Relaxed crystal structures

CsBa4Au3Sb2 (R3m), relaxed in r2SCAN+rVV10:
{"group": "R3m", "cell": {"a": 5.826, "c": 35.579}, "sites": [["Sb", "3a", 0, 0, 0], ["Ba", "3a", 0, 0, 0.6969], ["Au", "3a", 0, 0, 0.4009], ["Ba", "3a", 0, 0, 0.0967], ["Sb", "3a", 0, 0, 0.8001], ["Ba", "3a", 0, 0, 0.495], ["Au", "3a", 0, 0, 0.1945], ["Ba", "3a", 0, 0, 0.9004], ["Au", "3a", 0, 0, 0.5878], ["Cs", "3a", 0, 0, 0.2942]]}

Tl2Sb2S (R3m), relaxed in r2SCAN+rVV10:
{"group": "R3m", "cell": {"a": 4.209, "c": 60.579}, "sites": [["Tl", "3a", 0, 0, 0], ["S", "3a", 0, 0, 0.3608], ["Tl", "3a", 0, 0, 0.7202], ["Sb", "3a", 0, 0, 0.096], ["Sb", "3a", 0, 0, 0.455], ["Tl", "3a", 0, 0, 0.8313], ["S", "3a", 0, 0, 0.1913], ["Tl", "3a", 0, 0, 0.551], ["Sb", "3a", 0, 0, 0.9269], ["Sb", "3a", 0, 0, 0.2861]]}

Tl2Sb2S (R-3m), relaxed in r2SCAN+rVV10:
{"group": "R-3m", "cell": {"a": 4.096, "c": 32.994}, "sites": [["S", "3a", 0, 0, 0], ["Tl", "6c", 0, 0, 0.7179], ["Sb", "6c", 0, 0, 0.142]]}

Tl2PbSb2Te5 (R3m), relaxed in r2SCAN+rVV10:
{"group": "R3m", "cell": {"a": 4.431, "c": 59.544}, "sites": [["Tl", "3a", 0, 0, 0], ["Te", "3a", 0, 0, 0.3718], ["Sb", "3a", 0, 0, 0.734], ["Te", "3a", 0, 0, 0.0966], ["Pb", "3a", 0, 0, 0.4672], ["Te", "3a", 0, 0, 0.8299], ["Tl", "3a", 0, 0, 0.2002], ["Te", "3a", 0, 0, 0.9053], ["Sb", "3a", 0, 0, 0.6006], ["Te", "3a", 0, 0, 0.2966]]}

Tl2HgSb2Te5 (R3m), relaxed in r2SCAN+rVV10:
{"group": "R3m", "cell": {"a": 4.441, "c": 59.509}, "sites": [["Tl", "3a", 0, 0, 0], ["Te", "3a", 0, 0, 0.7032], ["Sb", "3a", 0, 0, 0.3994], ["Te", "3a", 0, 0, 0.0939], ["Hg", "3a", 0, 0, 0.1414], ["Te", "3a", 0, 0, 0.8276], ["Tl", "3a", 0, 0, 0.5336], ["Te", "3a", 0, 0, 0.9035], ["Sb", "3a", 0, 0, 0.2661], ["Te", "3a", 0, 0, 0.628]]}

Tl2HgSb2Te5 (R3m), relaxed in r2SCAN+rVV10:
{"group": "R3m", "cell": {"a": 4.396, "c": 61.349}, "sites": [["Tl", "3a", 0, 0, 0], ["Te", "3a", 0, 0, 0.371], ["Sb", "3a", 0, 0, 0.0667], ["Te", "3a", 0, 0, 0.7612], ["Hg", "3a", 0, 0, 0.8067], ["Te", "3a", 0, 0, 0.494], ["Tl", "3a", 0, 0, 0.866], ["Te", "3a", 0, 0, 0.2372], ["Sb", "3a", 0, 0, 0.9327], ["Te", "3a", 0, 0, 0.6282]]}

Tl2HgSb2Te5 (P3m1), relaxed in r2SCAN+rVV10:
{"group": "P3m1", "cell": {"a": 4.478, "c": 19.422}, "sites": [["Tl", "1a", 0, 0, 0], ["Te", "1b", "1/3", "2/3", 0.1085], ["Sb", "1c", "2/3", "1/3", 0.1982], ["Te", "1a", 0, 0, 0.2822], ["Hg", "1a", 0, 0, 0.428], ["Te", "1b", "1/3", "2/3", 0.4863], ["Tl", "1c", "2/3", "1/3", 0.6024], ["Te", "1a", 0, 0, 0.7105], ["Sb", "1b", "1/3", "2/3", 0.7995], ["Te", "1c", "2/3", "1/3", 0.8861]]}

Tl2HgSb2Te5 (R3m), relaxed in r2SCAN+rVV10:
{"group": "R3m", "cell": {"a": 4.44, "c": 56.87}, "sites": [["Tl", "3a", 0, 0, 0], ["Te", "3a", 0, 0, 0.7047], ["Sb", "3a", 0, 0, 0.4018], ["Te", "3a", 0, 0, 0.0987], ["Hg", "3a", 0, 0, 0.8016], ["Te", "3a", 0, 0, 0.4912], ["Tl", "3a", 0, 0, 0.1965], ["Te", "3a", 0, 0, 0.9011], ["Sb", "3a", 0, 0, 0.5981], ["Te", "3a", 0, 0, 0.295]]}

Tl2HgSb2Te5 (Cm), relaxed in r2SCAN+rVV10:
{"group": "Cm", "cell": {"a": 7.754, "b": 4.478, "c": 19.418, "beta": 89.87}, "sites": [["Tl", "2a", 0, 0, 0], ["Te", "2a", 0.666, 0, 0.1083], ["Sb", "2a", 0.3307, 0, 0.1981], ["Te", "2a", -0.002, 0, 0.2822], ["Hg", "2a", 1.0049, 0, 0.428], ["Te", "2a", 0.6706, 0, 0.4863], ["Tl", "2a", 0.3366, 0, 0.6025], ["Te", "2a", 1.0023, 0, 0.7105], ["Sb", "2a", 0.6684, 0, 0.7995], ["Te", "2a", 0.3347, 0, 0.8862]]}
